Relaxed crystal structures

Ti4Nb3C2N5 (R-3m), relaxed in r2SCAN:
{"group": "R-3m", "cell": {"a": 3.065, "c": 52.646}, "sites": [["Nb", "3a", 0, 0, 0], ["N", "3b", 0, 0, 0.5], ["N", "6c", 0, 0, 0.0756], ["Ti", "6c", 0, 0, 0.1438], ["N", "6c", 0, 0, 0.2125], ["Nb", "6c", 0, 0, 0.2838], ["C", "6c", 0, 0, 0.3585], ["Ti", "6c", 0, 0, 0.4315]]}

Ti4TaNb2C2N5 (R-3m), relaxed in r2SCAN:
{"group": "R-3m", "cell": {"a": 3.062, "c": 52.649}, "sites": [["Ta", "3a", 0, 0, 0], ["N", "3b", 0, 0, 0.5], ["N", "6c", 0, 0, 0.0756], ["Ti", "6c", 0, 0, 0.1438], ["N", "6c", 0, 0, 0.2125], ["Nb", "6c", 0, 0, 0.2838], ["C", "6c", 0, 0, 0.3581], ["Ti", "6c", 0, 0, 0.4314]]}

Ti4NbCN4 (R3m), relaxed in r2SCAN:
{"group": "R3m", "cell": {"a": 3.03, "c": 37.204}, "sites": [["C", "3a", 0, 0, 0], ["Ti", "3a", 0, 0, 0.1042], ["N", "3a", 0, 0, 0.202], ["Ti", "3a", 0, 0, 0.3013], ["N", "3a", 0, 0, 0.4056], ["Ti", "3a", 0, 0, 0.5027], ["N", "3a", 0, 0, 0.6], ["Nb", "3a", 0, 0, 0.7017], ["N", "3a", 0, 0, 0.8033], ["Ti", "3a", 0, 0, 0.901]]}

Ti4NbCN4 (R3m), relaxed in PBEsol:
{"group": "R3m", "cell": {"a": 3.01, "c": 36.926}, "sites": [["C", "3a", 0, 0, 0], ["Ti", "3a", 0, 0, 0.1042], ["N", "3a", 0, 0, 0.202], ["Ti", "3a", 0, 0, 0.301], ["N", "3a", 0, 0, 0.4054], ["Ti", "3a", 0, 0, 0.5027], ["N", "3a", 0, 0, 0.6002], ["Nb", "3a", 0, 0, 0.7019], ["N", "3a", 0, 0, 0.8033], ["Ti", "3a", 0, 0, 0.901]]}

Ti4NbCN4 (I4/mmm), relaxed in r2SCAN:
{"group": "I4/mmm", "cell": {"a": 3.04, "c": 21.399}, "sites": [["Nb", "2a", 0, 0, 0], ["C", "2b", 0, 0, 0.5], ["N", "4e", 0, 0, 0.1029], ["Ti", "4e", 0, 0, 0.2009], ["N", "4e", 0, 0, 0.2992], ["Ti", "4e", 0, 0, 0.3984]]}

Ti4VCN4 (I4/mmm), relaxed in r2SCAN:
{"group": "I4/mmm", "cell": {"a": 2.974, "c": 21.308}, "sites": [["V", "2a", 0, 0, 0], ["C", "2b", 0, 0, 0.5], ["N", "4e", 0, 0, 0.1002], ["Ti", "4e", 0, 0, 0.2009], ["N", "4e", 0, 0, 0.3004], ["Ti", "4e", 0, 0, 0.4024]]}

Ti4VCN4 (R3m), relaxed in r2SCAN:
{"group": "R3m", "cell": {"a": 2.99, "c": 36.541}, "sites": [["C", "3a", 0, 0, 0], ["Ti", "3a", 0, 0, 0.0977], ["N", "3a", 0, 0, 0.1985], ["Ti", "3a", 0, 0, 0.3004], ["N", "3a", 0, 0, 0.3991], ["Ti", "3a", 0, 0, 0.4986], ["N", "3a", 0, 0, 0.5983], ["V", "3a", 0, 0, 0.6981], ["N", "3a", 0, 0, 0.798], ["Ti", "3a", 0, 0, 0.8981]]}

Ti4MoCN4 (I4/mmm), relaxed in PBEsol:
{"group": "I4/mmm", "cell": {"a": 2.989, "c": 21.228}, "sites": [["Mo", "2a", 0, 0, 0], ["C", "2b", 0, 0, 0.5], ["N", "4e", 0, 0, 0.1021], ["Ti", "4e", 0, 0, 0.2014], ["N", "4e", 0, 0, 0.3], ["Ti", "4e", 0, 0, 0.3995]]}

Ti3Nb2CN4 (P-3m1), relaxed in r2SCAN:
{"group": "P-3m1", "cell": {"a": 3.017, "c": 12.755}, "sites": [["C", "1a", 0, 0, 0], ["Nb", "2d", "1/3", "2/3", 0.1063], ["N", "2c", 0, 0, 0.2166], ["Ti", "2d", "1/3", "2/3", 0.69], ["N", "2d", "1/3", "2/3", 0.4036], ["Ti", "1b", 0, 0, 0.5]]}

Ti4NbCN4 (P63mc), relaxed in r2SCAN:
{"group": "P6_3mc", "cell": {"a": 3.011, "c": 25.045}, "sites": [["C", "2b", "1/3", "2/3", 0], ["Nb", "2b", "1/3", "2/3", 0.5534], ["N", "2b", "1/3", "2/3", 0.11], ["Ti", "2a", 0, 0, 0.1583], ["N", "2b", "1/3", "2/3", 0.7059], ["Ti", "2b", "1/3", "2/3", 0.2553], ["N", "2a", 0, 0, 0.3038], ["Ti", "2b", "1/3", "2/3", 0.8516], ["N", "2b", "1/3", "2/3", 0.401], ["Ti", "2a", 0, 0, 0.4513]]}

Ti4NbCN4 (P63/mmc), relaxed in r2SCAN:
{"group": "P6_3/mmc", "cell": {"a": 3.004, "c": 25.203}, "sites": [["C", "2a", 0, 0, 0], ["Ti", "4f", "1/3", "2/3", 0.0485], ["N", "4f", "1/3", "2/3", 0.5995], ["Ti", "4e", 0, 0, 0.1457], ["N", "4f", "1/3", "2/3", 0.1961], ["Nb", "2d", "1/3", "2/3", 0.75]]}

Ti2NbCN2 (P63mc), relaxed in PBEsol:
{"group": "P6_3mc", "cell": {"a": 3.005, "c": 15.139}, "sites": [["C", "2b", "1/3", "2/3", 0], ["Nb", "2a", 0, 0, 0.0875], ["N", "2b", "1/3", "2/3", 0.1789], ["Ti", "2b", "1/3", "2/3", 0.7573], ["N", "2a", 0, 0, 0.3368], ["Ti", "2b", "1/3", "2/3", 0.4192]]}

Ti2NbCN2 (P63mc), relaxed in r2SCAN:
{"group": "P6_3mc", "cell": {"a": 3.023, "c": 15.273}, "sites": [["C", "2b", "1/3", "2/3", 0], ["Nb", "2a", 0, 0, 0.0873], ["N", "2b", "1/3", "2/3", 0.1799], ["Ti", "2b", "1/3", "2/3", 0.7576], ["N", "2a", 0, 0, 0.3369], ["Ti", "2b", "1/3", "2/3", 0.4199]]}

Ti2NbCN2 (R3m), relaxed in r2SCAN:
{"group": "R3m", "cell": {"a": 3.03, "c": 45.584}, "sites": [["C", "3a", 0, 0, 0], ["Nb", "3a", 0, 0, 0.6956], ["N", "3a", 0, 0, 0.06], ["Ti", "3a", 0, 0, 0.4191], ["N", "3a", 0, 0, 0.7787], ["Ti", "3a", 0, 0, 0.1393], ["N", "3a", 0, 0, 0.499], ["Ti", "3a", 0, 0, 0.8583], ["N", "3a", 0, 0, 0.2184], ["Ti", "3a", 0, 0, 0.5803], ["C", "3a", 0, 0, 0.9391], ["Nb", "3a", 0, 0, 0.3025]]}

Ti2NbCN2 (P63mc), relaxed in r2SCAN:
{"group": "P6_3mc", "cell": {"a": 3.047, "c": 30.121}, "sites": [["C", "2b", "1/3", "2/3", 0], ["Nb", "2a", 0, 0, 0.0457], ["C", "2b", "1/3", "2/3", 0.0914], ["Nb", "2b", "1/3", "2/3", 0.6344], ["N", "2a", 0, 0, 0.1786], ["Ti", "2b", "1/3", "2/3", 0.218], ["N", "2b", "1/3", "2/3", 0.7585], ["Ti", "2a", 0, 0, 0.2992], ["N", "2b", "1/3", "2/3", 0.3387], ["Ti", "2b", "1/3", "2/3", 0.878], ["N", "2a", 0, 0, 0.4187], ["Ti", "2b", "1/3", "2/3", 0.4615]]}

Ti2NbCN2 (R-3m), relaxed in r2SCAN:
{"group": "R-3m", "cell": {"a": 3.027, "c": 45.664}, "sites": [["Ti", "3a", 0, 0, 0], ["Ti", "3b", 0, 0, 0.5], ["C", "6c", 0, 0, 0.3611], ["Nb", "6c", 0, 0, 0.7235], ["N", "6c", 0, 0, 0.4213], ["Ti", "6c", 0, 0, 0.1135], ["N", "6c", 0, 0, 0.8064]]}

Ti2NbCN2 (P-3m1), relaxed in r2SCAN:
{"group": "P-3m1", "cell": {"a": 3.022, "c": 15.275}, "sites": [["Ti", "2d", "1/3", "2/3", 0.0776], ["Ti", "2d", "1/3", "2/3", 0.4164], ["Nb", "2c", 0, 0, 0.2516], ["C", "2d", "1/3", "2/3", 0.6613], ["N", "1a", 0, 0, 0], ["N", "1b", 0, 0, 0.5], ["N", "2d", "1/3", "2/3", 0.841]]}
